Relaxed structures: P63/mmc Hf(10-11) on Pnna BiNbO4(010)

3 cells of Hf(10-11) on 2 of BiNbO4(010), with [01-1-1] along [101]; the film is strained by +4.3% and −0.8% in the plane and −1.3% along its normal. The learned potential PET-MAD placed the film on the substrate, for up to three pairs of terminations. DFT then relaxed up to 6 Å on each side of the interface, with the rest of the substrate held and the rest of the film rigid, and the same atoms of each slab alone.

The interface (Bi16Hf30Nb16O64), relaxed in r2SCAN+rVV10:
126
Lattice="4.9798 5.6805 0 -4.9798 5.6805 0 0 0 48" pbc="T T F"
Bi -1.4 4.158 7.043
Bi 3.579 4.158 7.043
O -0.612 2.336 7.619
O -0.612 8.016 7.619
O 0.292 5.044 7.763
O 0.292 10.724 7.763
O -2.394 3.715 8.839
O 2.586 3.715 8.839
O -2.515 6.378 8.822
O 2.464 6.378 8.822
Nb -1.273 1.892 9.388
Nb -1.273 7.573 9.388
Nb -3.865 4.854 9.502
Nb 1.115 4.855 9.502
O 0.068 3.488 10.143
O 0.068 9.169 10.143
O -0.015 0.695 10.171
O -0.015 6.376 10.171
O -2.091 8.04 11.158
O 2.889 8.04 11.158
O -2.944 5.189 11.259
O 2.036 5.189 11.259
Bi -1.369 4.26 12.352
Bi 3.611 4.26 12.352
Bi -3.611 7.101 12.352
Bi 1.369 7.101 12.352
O 2.073 3.309 13.506
O -2.073 6.15 13.506
O 2.907 6.15 13.506
O 2.073 8.99 13.506
O 0.025 2.041 14.601
O -0.025 4.881 14.601
O 0.025 7.722 14.601
O -0.025 10.562 14.601
Nb 1.245 3.699 15.27
Nb -1.245 6.54 15.27
Nb 3.735 6.54 15.27
Nb 1.245 9.38 15.27
O -2.465 4.881 15.94
O 2.515 4.881 15.94
O -2.515 7.722 15.94
O 2.465 7.722 15.94
O 0.417 3.31 17.035
O -0.417 6.15 17.035
O 4.563 6.15 17.035
O 0.417 8.99 17.035
Bi 1.121 1.42 18.189
Bi -1.121 4.26 18.189
Bi 1.121 7.101 18.189
Bi -1.121 9.941 18.189
O -0.417 2.371 19.343
O -4.563 5.211 19.343
O 0.417 5.211 19.343
O -0.417 8.052 19.343
O -2.465 3.639 20.437
O 2.515 3.639 20.437
O -2.515 6.48 20.437
O 2.465 6.48 20.437
Nb -1.245 1.981 21.107
Nb -3.735 4.821 21.107
Nb 1.245 4.821 21.107
Nb -1.245 7.662 21.107
O 0.025 0.799 21.776
O -0.025 3.639 21.776
O 0.025 6.48 21.776
O -0.025 9.32 21.776
O -2.073 2.371 22.871
O -2.907 5.211 22.871
O 2.073 5.211 22.871
O -2.073 8.052 22.871
Bi -1.369 4.26 24.025
Bi 3.611 4.26 24.025
Bi -3.611 7.101 24.025
Bi 1.369 7.101 24.025
O -2.023 6.183 25.103
O 3.059 6.253 25.092
O -2.913 3.336 25.218
O 2.09 3.303 25.153
O 0.026 4.988 26.17
O 0.018 2.127 26.294
O -0.002 7.842 26.415
O 0.104 10.6 26.425
Nb 1.078 3.612 26.872
Nb -1.308 6.59 26.853
Nb 3.638 6.35 26.97
Nb 1.354 9.35 27.071
O 2.556 4.874 27.373
O -2.315 4.878 27.565
O 2.507 7.672 27.598
O -2.537 7.691 27.667
O 0.57 3.756 28.775
Bi 0.538 6.111 29.122
O 0.658 9.236 29.105
Bi 0.717 0.924 29.192
O 3.556 5.579 29.75
O -1.193 7.415 30.52
Hf -1.014 9.429 30.477
Hf -2.948 3.784 30.693
Hf 0.253 3.541 30.825
Hf 3.379 6.701 31.386
Hf -2.856 6.845 31.641
Hf 0.224 6.518 31.849
Hf 0.287 10.366 33.16
Hf 2.074 4.66 33.306
Hf -1.523 4.731 33.389
Hf 0.22 2.101 33.909
Hf 1.955 7.828 33.892
Hf -1.377 7.787 34.088
Hf -3.06 5.987 35.779
Hf 0.26 5.987 35.779
Hf 3.579 5.987 35.779
Hf -1.397 3.396 36.233
Hf 1.923 3.396 36.233
Hf 0.263 9.076 36.233
Hf 0.261 1.584 38.155
Hf -1.399 7.264 38.155
Hf 1.92 7.264 38.155
Hf -3.048 4.693 38.677
Hf 0.272 4.693 38.677
Hf 3.592 4.693 38.677
Hf -1.393 2.759 40.461
Hf 1.927 2.759 40.461
Hf 0.267 8.439 40.461
Hf -4.71 5.909 40.894
Hf -1.39 5.909 40.894
Hf 1.93 5.909 40.894

The strained slab of P63/mmc Hf(10-11) alone (Hf30), relaxed in r2SCAN+rVV10:
30
Lattice="4.9798 5.6805 0 -4.9798 5.6805 0 0 0 23.04" pbc="T T F"
Hf 0.266 3.279 6.625
Hf -1.393 8.96 6.625
Hf 1.927 8.959 6.625
Hf -3.053 6.444 7.065
Hf 0.266 6.444 7.065
Hf 3.586 6.443 7.064
Hf -1.394 4.541 8.895
Hf 1.925 4.54 8.894
Hf 0.267 10.221 8.895
Hf 0.266 1.984 9.371
Hf -1.393 7.665 9.372
Hf 1.927 7.665 9.371
Hf -3.054 5.902 11.294
Hf 0.266 5.902 11.294
Hf 3.586 5.902 11.294
Hf -1.391 3.311 11.747
Hf 1.929 3.311 11.747
Hf 0.269 8.992 11.747
Hf 0.267 1.5 13.669
Hf -1.393 7.18 13.669
Hf 1.927 7.18 13.669
Hf -3.041 4.609 14.191
Hf 0.279 4.609 14.191
Hf 3.599 4.609 14.191
Hf -1.387 2.674 15.975
Hf 1.933 2.674 15.975
Hf 0.273 8.355 15.975
Hf -4.703 5.825 16.408
Hf -1.383 5.825 16.408
Hf 1.936 5.824 16.408
